Relaxed structures from a DFT study of Sb on S's site at the I2 stacking fault on (0001) in CdS (P63mc)

They can include metastable forms and reference structures, such as a clean host or a free molecule. Learned potentials proposed many of the starting structures, and made any amorphous part.

A guest at one site (Cd96S95Sb, charge -1), relaxed in r2SCAN:
192
Lattice="12.4917 -7.2121 0 0 14.4242 0 -2.082 -1.202 27.0713" pbc="T T T"
S 6.253 -3.61 2.534
S 10.405 -3.602 2.524
S -0.001 -0.001 2.536
S 4.168 -0.001 2.53
S 8.334 -0.004 2.535
S 2.083 3.609 2.531
S 6.252 3.609 2.52
S 10.403 3.603 2.534
S 0.001 7.22 2.534
S 4.164 7.219 2.535
S 8.322 7.207 2.534
S 2.084 10.812 2.524
Cd 10.403 -6.006 3.358
Cd 4.165 -2.412 3.358
Cd 8.329 -2.404 3.385
Cd 2.084 1.203 3.37
Cd 6.253 1.207 3.358
Cd 10.411 1.202 3.386
Cd -0.006 4.812 3.358
Cd 4.172 4.811 3.358
Cd 8.327 4.807 3.386
Cd 2.083 8.415 3.385
Cd 6.247 8.414 3.386
Cd 0.001 12.011 3.358
S 10.392 -5.997 5.894
S 4.163 -2.426 5.894
S 8.327 -2.403 5.925
S 2.083 1.202 5.905
S 6.265 1.215 5.894
S 10.411 1.202 5.925
S -0.019 4.817 5.894
S 4.185 4.817 5.894
S 8.33 4.809 5.925
S 2.083 8.412 5.925
S 6.247 8.414 5.925
S 0.003 11.998 5.894
Cd -0.022 -0.013 6.7
Cd 4.188 -0.013 6.702
Cd 2.083 3.633 6.701
Cd 6.245 -3.605 6.772
Cd 10.411 -3.606 6.776
Cd 8.326 0.001 6.771
Cd 6.246 3.606 6.777
Cd 10.413 3.607 6.772
Cd 0.001 7.21 6.772
Cd 4.165 7.21 6.771
Cd 8.331 7.213 6.772
Cd 2.083 10.819 6.776
S -0.044 -0.026 9.22
S 4.21 -0.026 9.221
S 2.083 3.659 9.221
S 6.245 -3.605 9.308
S 10.414 -3.608 9.314
S 8.327 0.001 9.307
S 6.243 3.604 9.315
S 10.412 3.607 9.308
S 0.001 7.21 9.308
S 4.165 7.21 9.307
S 8.331 7.213 9.308
S 2.083 10.822 9.314
Cd 2.083 1.202 10.012
Cd 8.33 -2.404 10.147
Cd 10.411 1.202 10.137
Cd 8.328 4.808 10.147
Cd 2.083 8.415 10.147
Cd 6.247 8.414 10.137
Cd 10.431 -6.017 10.164
Cd 4.16 -2.383 10.165
Cd 6.227 1.195 10.165
Cd 0.017 4.794 10.164
Cd 4.149 4.794 10.165
Cd 0.005 12.041 10.164
S 10.315 -5.993 12.703
S 4.197 -2.495 12.703
S 8.294 -2.385 12.694
Sb 2.083 1.202 12.699
S 6.343 1.219 12.703
S 10.411 1.201 12.682
S 8.363 4.828 12.695
S -0.062 4.881 12.703
S 4.227 4.883 12.703
S 2.083 8.374 12.694
S 6.246 8.414 12.682
S -0.033 11.928 12.703
Cd 8.275 -4.773 13.541
Cd 6.2 -1.176 13.522
Cd 10.353 -1.175 13.54
Cd 8.382 2.44 13.541
Cd 2.082 5.956 13.521
Cd 6.305 6.038 13.541
Cd 10.456 6.037 13.521
Cd 0.005 9.552 13.541
Cd 4.16 9.553 13.541
Cd 2.082 -1.328 13.582
Cd -0.109 2.466 13.582
Cd 4.274 2.467 13.582
S 8.304 -4.789 16.098
S 6.232 -1.195 16.084
S 10.381 -1.192 16.098
S 8.352 2.424 16.098
S 2.082 5.993 16.084
S 6.275 6.02 16.098
S 10.424 6.017 16.084
S 0.006 9.585 16.098
S 4.158 9.585 16.098
S 2.082 -1.274 16.17
S -0.062 2.439 16.17
S 4.226 2.439 16.17
Cd 6.216 -3.596 16.916
Cd 0.023 0.013 16.898
Cd 4.141 0.012 16.897
Cd 8.304 0.02 16.915
Cd 2.082 3.579 16.896
Cd 10.44 3.617 16.916
Cd -0.005 7.18 16.916
Cd 4.169 7.18 16.915
Cd 8.353 7.231 16.916
Cd 10.361 -3.579 16.972
Cd 6.294 3.633 16.972
Cd 2.082 10.762 16.972
S 6.237 -3.604 19.475
S 10.391 -3.596 19.52
S 0.001 0 19.471
S 4.162 0 19.471
S 8.321 0.006 19.474
S 2.082 3.604 19.47
S 6.264 3.616 19.52
S 10.42 3.609 19.475
S -0.002 7.202 19.475
S 4.166 7.202 19.474
S 8.336 7.218 19.475
S 2.081 10.796 19.52
Cd 8.311 -4.809 20.312
Cd 2.082 -1.203 20.285
Cd 6.238 -1.198 20.297
Cd 10.4 -1.188 20.31
Cd 0 2.403 20.284
Cd 4.163 2.403 20.284
Cd 8.346 2.404 20.31
Cd 2.082 6 20.297
Cd 6.255 6.025 20.31
Cd 10.417 6.014 20.3
Cd -0.009 9.601 20.312
Cd 4.172 9.6 20.31
S 2.082 -1.203 22.845
S 0 2.403 22.845
S 4.163 2.403 22.845
S 8.323 -4.81 22.864
S 6.246 -1.202 22.851
S 10.407 -1.198 22.861
S 8.334 2.402 22.861
S 2.083 6.009 22.851
S 6.248 6.015 22.861
S 10.41 6.01 22.854
S -0.003 9.612 22.864
S 4.167 9.611 22.861
Cd 6.243 -3.603 23.683
Cd 10.412 -3.607 23.673
Cd 0.003 0.001 23.674
Cd 4.161 0 23.673
Cd 8.324 -0.001 23.686
Cd 2.081 3.603 23.673
Cd 6.245 3.605 23.667
Cd 10.411 3.609 23.689
Cd 0.002 7.207 23.683
Cd 4.162 7.208 23.686
Cd 8.331 7.211 23.689
Cd 2.083 10.82 23.673
S 6.243 -3.604 26.229
S 10.411 -3.605 26.224
S 0.001 0 26.224
S 4.165 -0.001 26.223
S 8.327 0 26.232
S 2.082 3.607 26.223
S 6.248 3.607 26.218
S 10.409 3.606 26.235
S 0.001 7.208 26.229
S 4.163 7.211 26.232
S 8.328 7.211 26.235
S 2.084 10.818 26.224
Cd 4.167 2.405 27.049
Cd 8.327 -4.805 27.053
Cd -2.078 -1.2 27.064
Cd 2.083 -1.202 27.058
Cd 6.245 -1.202 27.064
Cd 0.001 2.404 27.058
Cd 8.324 2.404 27.062
Cd -2.082 6.01 27.062
Cd 2.082 6.008 27.064
Cd 6.244 6.006 27.062
Cd 0.003 9.613 27.053
Cd 4.164 9.615 27.062

A guest at one site (Cd96S95Sb, charge -1), relaxed in r2SCAN:
192
Lattice="12.4917 -7.2121 0 0 14.4242 0 -2.082 -1.202 27.0713" pbc="T T T"
Cd 6.246 -3.607 0.001
Cd 0 0 0.007
Cd -0.001 7.212 0.001
S 6.246 -3.605 2.546
S 10.41 -3.607 2.543
S 4.166 -0.001 2.536
S 8.328 -0.001 2.538
S 2.083 3.608 2.536
S 6.247 3.607 2.532
S 10.406 3.607 2.531
S 0 7.211 2.546
S 4.163 7.212 2.538
S 8.327 7.208 2.531
S 2.082 10.819 2.543
S -0.003 -0.002 2.553
Cd 10.402 -6.01 3.373
Cd 4.163 -2.404 3.374
Cd 8.329 -2.405 3.374
Cd 2.085 1.203 3.367
Cd 6.247 1.204 3.369
Cd 10.41 1.206 3.368
Cd 0 4.807 3.374
Cd 4.166 4.808 3.369
Cd 8.328 4.808 3.371
Cd 2.082 8.415 3.374
Cd 6.249 8.412 3.368
Cd -0.004 12.013 3.373
S 10.399 -6.006 5.916
S 4.164 -2.412 5.917
S 8.329 -2.414 5.916
S 2.08 1.2 5.911
S 6.249 1.201 5.912
S 10.418 1.207 5.912
S -0.007 4.811 5.917
S 4.165 4.811 5.912
S 8.335 4.812 5.914
S 2.075 8.419 5.916
S 6.255 8.419 5.912
S -0.002 12.008 5.916
Cd -0.011 -0.006 6.73
Cd 4.164 -0.005 6.743
Cd 8.339 -0.005 6.732
Cd 2.078 3.609 6.743
Cd 6.252 3.609 6.743
Cd 4.165 7.224 6.732
Cd 6.246 -3.606 6.769
Cd 10.411 -3.607 6.771
Cd 10.407 3.604 6.772
Cd 0 7.212 6.769
Cd 8.325 7.21 6.771
Cd 2.082 10.819 6.771
S 6.247 -3.599 9.309
S 10.417 -3.611 9.311
S -0.031 -0.018 9.265
S 4.165 -0.004 9.279
S 8.359 -0.018 9.267
S 2.079 3.608 9.279
S 6.25 3.608 9.279
S 10.403 3.601 9.311
S 0.008 7.209 9.309
S 4.164 7.248 9.267
S 8.32 7.208 9.311
S 2.081 10.826 9.311
Cd 2.055 1.186 10.078
Cd 6.273 1.186 10.079
Cd 4.164 4.839 10.079
Cd 10.407 -6.017 10.154
Cd 4.165 -2.395 10.16
Cd 8.335 -2.404 10.154
Cd 10.414 1.195 10.155
Cd 0.009 4.804 10.16
Cd 8.319 4.803 10.162
Cd 2.086 8.42 10.154
Cd 6.242 8.42 10.155
Cd -0.007 12.021 10.154
S 2.037 1.176 12.597
S 6.291 1.176 12.598
S 4.164 4.86 12.599
S 10.41 -6.015 12.691
S 4.164 -2.398 12.7
S 8.331 -2.401 12.691
S 10.41 1.197 12.692
S 0.006 4.805 12.7
S 8.322 4.805 12.702
S 2.086 8.416 12.691
S 6.242 8.416 12.692
S -0.004 12.023 12.691
Cd 4.164 2.403 13.391
Cd 8.328 -4.808 13.52
Cd 2.083 -1.181 13.547
Cd 6.245 -1.181 13.548
Cd 10.415 -1.205 13.543
Cd 0.02 2.394 13.547
Cd 8.309 2.394 13.548
Cd 2.1 5.998 13.548
Cd 6.228 5.998 13.548
Cd 10.405 6.007 13.544
Cd 0.001 9.616 13.52
Cd 4.164 9.622 13.543
S 8.329 -4.806 16.065
S 2.044 -1.292 16.086
S 6.284 -1.291 16.087
S 10.38 -1.184 16.091
S -0.097 2.416 16.086
Sb 4.166 2.407 16.076
S 8.426 2.416 16.087
S 10.441 6.028 16.091
S 2.023 6.088 16.086
S 6.306 6.09 16.087
S 0.002 9.617 16.065
S 4.164 9.581 16.091
Cd 6.247 -3.666 16.93
Cd 10.358 -3.575 16.931
Cd 0.045 0.026 16.917
Cd 8.283 0.026 16.917
Cd 10.464 3.636 16.931
Cd -0.051 7.244 16.93
Cd 4.164 7.161 16.917
Cd 8.381 7.245 16.931
Cd 2.083 10.759 16.931
Cd 4.163 -0.126 16.955
Cd 1.97 3.67 16.956
Cd 6.36 3.672 16.957
S 6.248 -3.62 19.486
S 10.397 -3.6 19.487
S 4.164 -0.061 19.542
S 0.006 0.004 19.48
S 8.323 0.004 19.48
S 2.029 3.636 19.543
S 6.298 3.637 19.543
S 10.423 3.612 19.486
S -0.011 7.221 19.486
S 4.164 7.206 19.48
S 8.34 7.221 19.487
S 2.081 10.805 19.487
Cd 4.164 2.404 20.179
Cd 8.328 -4.808 20.318
Cd 2.068 -1.217 20.329
Cd 6.26 -1.217 20.327
Cd 10.402 -1.197 20.302
Cd -0.021 2.399 20.329
Cd 8.349 2.4 20.328
Cd 2.076 6.03 20.328
Cd 6.253 6.031 20.328
Cd 10.419 6.015 20.302
Cd 0.001 9.616 20.318
Cd 4.164 9.607 20.302
S 4.163 2.404 22.791
S 8.328 -4.808 22.872
S 2.071 -1.208 22.884
S 6.256 -1.208 22.882
S 10.411 -1.202 22.861
S -0.011 2.398 22.884
S 8.339 2.398 22.883
S 2.081 6.022 22.883
S 6.246 6.023 22.883
S 10.41 6.01 22.861
S 0 9.616 22.872
S 4.164 9.617 22.861
Cd 4.164 0.019 23.65
Cd 2.099 3.597 23.65
Cd 6.229 3.596 23.646
Cd 6.243 -3.611 23.694
Cd 10.407 -3.601 23.694
Cd -0.007 -0.004 23.701
Cd 8.334 -0.004 23.698
Cd 10.413 3.612 23.694
Cd -0.006 7.213 23.694
Cd 4.163 7.22 23.698
Cd 8.334 7.212 23.694
Cd 2.085 10.813 23.693
S 6.244 -3.608 26.245
S 10.408 -3.604 26.245
S 4.164 0.004 26.215
S 8.328 -0.001 26.248
S 2.086 3.604 26.215
S 6.241 3.603 26.211
S 10.411 3.609 26.245
S -0.002 7.212 26.245
S 4.163 7.213 26.248
S 8.331 7.212 26.245
S 2.083 10.816 26.245
S -0.002 -0.001 26.252
Cd 8.328 -4.808 27.068
Cd 2.091 -1.199 27.057
Cd 6.237 -1.199 27.058
Cd 0.007 2.41 27.057
Cd 4.164 2.404 27.053
Cd 8.32 2.41 27.052
Cd 2.081 6.001 27.058
Cd 6.247 6 27.052
Cd 0 9.616 27.068

A guest at one site (Cd96S95Sb, charge -1), relaxed in r2SCAN:
192
Lattice="12.4917 -7.2121 0 0 14.4242 0 -2.082 -1.202 27.0713" pbc="T T T"
Cd 6.244 -3.603 0.005
Cd 8.327 -0.001 0.004
Cd 6.249 3.608 0.005
Cd 0.001 7.209 0.006
Cd 4.163 7.211 0.004
S 6.243 -3.604 2.545
S 10.41 -3.581 2.509
S 0 0 2.51
S 4.186 -0.013 2.509
S 8.328 0 2.543
S 2.082 3.631 2.509
S 6.25 3.608 2.544
S 10.389 3.594 2.51
S 0.001 7.208 2.545
S 4.164 7.212 2.543
S 8.307 7.199 2.51
S 2.104 10.805 2.509
Cd 10.389 -5.998 3.306
Cd 2.104 1.214 3.306
Cd 0 11.995 3.306
Cd 4.158 -2.401 3.399
Cd 8.328 -2.406 3.389
Cd 6.245 1.203 3.389
Cd 10.412 1.202 3.388
Cd 0 4.801 3.399
Cd 4.165 4.806 3.389
Cd 8.334 4.811 3.4
Cd 2.081 8.414 3.389
Cd 6.247 8.415 3.388
S 10.371 -5.987 5.823
S 2.122 1.225 5.823
S 0.001 11.974 5.823
S 4.143 -2.392 5.938
S 8.321 -2.406 5.926
S 6.249 1.209 5.925
S 10.415 1.197 5.925
S 0.001 4.784 5.938
S 4.172 4.807 5.925
S 8.349 4.82 5.938
S 2.078 8.409 5.926
S 6.244 8.421 5.925
Cd 0 0 6.635
Cd 6.23 -3.597 6.765
Cd 10.4 -3.638 6.78
Cd 4.142 0.025 6.78
Cd 8.328 0 6.757
Cd 2.093 3.574 6.78
Cd 6.262 3.616 6.765
Cd 10.443 3.613 6.779
Cd 0 7.194 6.765
Cd 4.165 7.212 6.757
Cd 8.35 7.237 6.78
Cd 2.05 10.825 6.78
S 6.205 -3.582 9.311
S 10.34 -3.538 9.319
Sb 0.002 0.001 9.323
S 4.259 0.028 9.318
S 8.329 0 9.301
S 10.387 3.511 9.318
S 6.288 3.63 9.311
S 2.154 3.675 9.318
S 0.001 7.165 9.311
S 4.164 7.213 9.301
S 8.234 7.24 9.318
S 2.105 10.724 9.319
Cd 4.107 -2.371 10.122
Cd 0.001 4.743 10.122
Cd 8.385 4.841 10.122
Cd 10.303 -5.948 10.21
Cd 8.267 -2.377 10.155
Cd 10.418 1.135 10.155
Cd 6.301 1.242 10.154
Cd 2.19 1.265 10.212
Cd 4.226 4.836 10.154
Cd 2.075 8.349 10.154
Cd 6.192 8.455 10.155
Cd -0.001 11.897 10.213
S 4.145 -2.393 12.688
S 8.298 -2.394 12.711
S 6.271 1.223 12.711
S 10.416 1.17 12.712
S 0 4.786 12.688
S 4.195 4.819 12.711
S 8.347 4.819 12.688
S 2.076 8.383 12.711
S 6.222 8.436 12.712
S 10.348 -5.975 12.795
S 2.145 1.238 12.797
S 0 11.949 12.796
Cd 2.061 -1.189 13.519
Cd 6.217 -1.183 13.522
Cd 10.408 -1.237 13.523
Cd 0 2.379 13.519
Cd 8.359 2.42 13.522
Cd 2.084 5.975 13.521
Cd 6.276 6.029 13.522
Cd 10.431 6.023 13.52
Cd 4.133 9.632 13.523
Cd 8.278 -4.779 13.588
Cd 4.216 2.434 13.588
Cd 0 9.557 13.587
S 8.303 -4.794 16.137
S 2.082 -1.202 16.093
S 6.237 -1.194 16.082
S 10.407 -1.214 16.083
S 0 2.404 16.093
S 4.19 2.419 16.137
S 8.34 2.408 16.083
S 2.085 5.998 16.082
S 6.255 6.018 16.083
S 10.409 6.01 16.094
S 0 9.587 16.137
S 4.152 9.62 16.083
Cd 6.217 -3.589 16.93
Cd 10.411 -3.614 16.921
Cd 0 0 16.915
Cd 4.157 0.003 16.918
Cd 8.328 0.001 16.901
Cd 2.081 3.598 16.918
Cd 6.276 3.624 16.933
Cd 10.416 3.611 16.921
Cd 0 7.178 16.93
Cd 4.164 7.212 16.901
Cd 8.336 7.215 16.921
Cd 2.075 10.823 16.921
S 6.238 -3.6 19.48
S 10.41 -3.608 19.475
S 0 0 19.472
S 4.163 -0.001 19.472
S 8.327 0 19.457
S 2.081 3.606 19.472
S 6.256 3.612 19.482
S 10.41 3.607 19.476
S 0.001 7.202 19.48
S 4.164 7.211 19.457
S 8.329 7.212 19.476
S 2.081 10.819 19.475
Cd 8.323 -4.806 20.292
Cd 2.081 -1.201 20.299
Cd 6.247 -1.195 20.299
Cd 10.403 -1.204 20.295
Cd 0.001 2.403 20.299
Cd 4.167 2.405 20.286
Cd 8.334 2.399 20.301
Cd 2.089 6.007 20.299
Cd 6.244 6.018 20.301
Cd 10.411 6.011 20.3
Cd 0 9.611 20.292
Cd 4.159 9.611 20.295
S 8.324 -4.806 22.842
S 2.084 -1.201 22.847
S 6.247 -1.2 22.845
S 10.408 -1.2 22.842
S 0.002 2.405 22.847
S 4.163 2.403 22.836
S 8.329 2.399 22.848
S 2.084 6.01 22.845
S 6.243 6.013 22.848
S 10.41 6.01 22.849
S 0 9.612 22.842
S 4.165 9.613 22.842
Cd 6.242 -3.604 23.677
Cd 10.408 -3.604 23.668
Cd 0.002 0.001 23.678
Cd 4.167 0.003 23.679
Cd 8.328 -0.004 23.685
Cd 2.087 3.606 23.679
Cd 6.243 3.604 23.666
Cd 10.412 3.603 23.676
Cd 0 7.208 23.677
Cd 4.161 7.214 23.685
Cd 8.327 7.215 23.676
Cd 2.083 10.816 23.668
S 6.237 -3.602 26.22
S 10.41 -3.6 26.21
S 0.005 0.003 26.221
S 4.172 0.006 26.221
S 8.329 -0.01 26.226
S 2.092 3.61 26.221
S 6.241 3.603 26.209
S 10.41 3.6 26.22
S -0.001 7.202 26.22
S 4.156 7.218 26.226
S 8.323 7.215 26.22
S 2.087 10.815 26.21
Cd 8.326 -4.797 27.045
Cd 2.092 -1.206 27.044
Cd 0.001 2.415 27.044
Cd 8.319 2.399 27.045
Cd 6.238 6.005 27.045
Cd 10.41 6.01 27.047
Cd 0.009 9.609 27.045

A guest at one site (Cd96S95Sb, charge -1), relaxed in r2SCAN:
192
Lattice="12.4917 -7.2121 0 0 14.4242 0 -2.082 -1.202 27.0713" pbc="T T T"
Cd 6.232 -3.597 0.007
Cd 10.402 -3.637 0.014
Cd 4.144 0.023 0.015
Cd 2.091 3.576 0.014
Cd 6.262 3.615 0.008
Cd 10.441 3.614 0.013
Cd 0.001 7.195 0.008
Cd 8.35 7.235 0.013
Cd 2.053 10.826 0.014
Sb -0.002 0.001 2.539
S 8.327 0.002 2.533
S 4.163 7.214 2.533
S 6.207 -3.583 2.554
S 10.342 -3.532 2.551
S 4.258 0.024 2.552
S 10.38 3.513 2.551
S 6.283 3.63 2.555
S 2.149 3.679 2.552
S -0.001 7.171 2.555
S 8.232 7.236 2.551
S 2.108 10.728 2.552
Cd 10.302 -5.945 3.434
Cd 4.108 -2.371 3.366
Cd 8.269 -2.372 3.393
Cd 10.412 1.139 3.393
Cd 6.299 1.238 3.392
Cd 2.186 1.265 3.436
Cd 0 4.747 3.367
Cd 4.22 4.84 3.393
Cd 8.382 4.842 3.366
Cd 2.078 8.353 3.392
Cd 6.191 8.449 3.393
Cd -0.003 11.899 3.436
S 4.156 -2.398 5.933
S 8.315 -2.394 5.949
S 6.259 1.211 5.948
S 10.408 1.19 5.949
S -0.001 4.802 5.934
S 4.176 4.819 5.948
S 8.334 4.814 5.933
S 2.082 8.402 5.948
S 6.232 8.423 5.949
S 10.357 -5.978 6.015
S 2.134 1.234 6.017
S -0.001 11.962 6.017
Cd -0.001 0.002 6.651
Cd 6.234 -3.598 6.763
Cd 10.404 -3.58 6.79
Cd 4.188 -0.006 6.79
Cd 8.327 0.002 6.778
Cd 2.087 3.633 6.79
Cd 6.256 3.615 6.764
Cd 10.39 3.592 6.791
Cd -0.001 7.202 6.763
Cd 4.163 7.214 6.778
Cd 8.303 7.206 6.79
Cd 2.1 10.803 6.791
S 6.246 -3.604 9.322
S 10.41 -3.59 9.345
S -0.002 0.002 9.259
S 4.175 -0.005 9.344
S 8.327 0.002 9.332
S 2.081 3.623 9.345
S 6.245 3.608 9.323
S 10.397 3.603 9.345
S -0.001 7.215 9.322
S 4.163 7.215 9.332
S 8.316 7.207 9.345
S 2.093 10.814 9.345
Cd 10.423 -6.016 10.109
Cd 2.067 1.196 10.105
Cd -0.001 12.039 10.109
Cd 4.171 -2.406 10.162
Cd 8.321 -2.401 10.153
Cd 6.249 1.209 10.153
Cd 10.411 1.2 10.152
Cd 0 4.819 10.161
Cd 4.169 4.812 10.153
Cd 8.32 4.806 10.164
Cd 2.079 8.411 10.153
Cd 6.242 8.421 10.152
S 10.412 -6.011 12.676
S 4.165 -2.404 12.712
S 8.325 -2.403 12.706
S 2.077 1.201 12.671
S 6.247 1.205 12.705
S 10.41 1.202 12.705
S 0 4.811 12.712
S 4.166 4.81 12.706
S 8.326 4.808 12.715
S 2.08 8.413 12.706
S 6.245 8.416 12.705
S 0 12.025 12.676
Cd 8.336 -4.812 13.521
Cd 2.075 -1.196 13.517
Cd 6.246 -1.199 13.534
Cd 10.407 -1.201 13.531
Cd 0 2.397 13.517
Cd 4.152 2.399 13.516
Cd 8.329 2.403 13.536
Cd 2.083 6.01 13.534
Cd 6.244 6.014 13.536
Cd 10.416 6.015 13.518
Cd -0.001 9.628 13.521
Cd 4.163 9.615 13.531
S 8.329 -4.809 16.072
S 2.083 -1.2 16.068
S 6.247 -1.202 16.081
S 10.41 -1.199 16.078
S 0.003 2.403 16.068
S 4.158 2.4 16.066
S 8.328 2.4 16.084
S 2.083 6.01 16.081
S 6.243 6.011 16.084
S 10.412 6.011 16.07
S 0 9.617 16.072
S 4.167 9.614 16.078
Cd 6.248 -3.607 16.913
Cd 10.413 -3.606 16.902
Cd 0.002 0 16.909
Cd 4.164 0 16.912
Cd 8.328 -0.004 16.921
Cd 2.083 3.605 16.912
Cd 6.239 3.601 16.902
Cd 10.411 3.608 16.911
Cd 0 7.213 16.913
Cd 4.161 7.214 16.921
Cd 8.33 7.211 16.91
Cd 2.084 10.82 16.902
S 10.413 -3.602 19.443
S 6.241 3.6 19.444
S 2.09 10.815 19.444
S 6.241 -3.604 19.456
S 0.008 0.002 19.452
S 4.174 0.004 19.455
S 8.331 -0.012 19.462
S 2.093 3.608 19.455
S 10.412 3.6 19.454
S 0.002 7.202 19.456
S 4.158 7.216 19.462
S 8.326 7.214 19.454
Cd 8.331 -4.8 20.279
Cd 2.094 -1.208 20.279
Cd 6.247 -1.205 20.311
Cd 10.414 -1.207 20.311
Cd 0.004 2.412 20.279
Cd 4.168 2.403 20.311
Cd 8.322 2.397 20.279
Cd 2.083 6.008 20.311
Cd 6.24 6.003 20.278
Cd 10.413 6.009 20.281
Cd 0.012 9.609 20.28
Cd 4.165 9.617 20.31
S 8.326 -4.78 22.815
S 2.102 -1.213 22.815
S 10.408 -1.204 22.85
S -0.002 2.432 22.815
S 4.164 2.407 22.85
S 8.303 2.393 22.815
S 6.221 5.999 22.815
S 10.407 6.012 22.816
S 0.02 9.605 22.815
S 4.159 9.62 22.85
S 6.243 -1.2 22.85
S 2.079 6.011 22.85
Cd 0.02 0.015 23.609
Cd 10.407 3.582 23.609
Cd 8.302 7.228 23.609
Cd 6.242 -3.606 23.696
Cd 10.407 -3.61 23.706
Cd 4.16 0.004 23.697
Cd 8.327 0.002 23.695
Cd 2.08 3.606 23.697
Cd 6.248 3.611 23.705
Cd -0.005 7.214 23.696
Cd 4.162 7.216 23.695
Cd 2.074 10.823 23.705
S 0.045 0.025 26.126
S 10.411 3.557 26.126
S 8.286 7.236 26.126
S 6.239 -3.608 26.233
S 10.41 -3.626 26.243
S 4.167 0.008 26.233
S 8.335 -0.005 26.232
S 2.09 3.604 26.233
S 6.264 3.617 26.243
S -0.005 7.207 26.233
S 4.163 7.221 26.232
S 2.065 10.829 26.243
Cd 10.413 6.01 26.923
Cd 6.247 -1.202 27.061
Cd 2.083 6.011 27.061
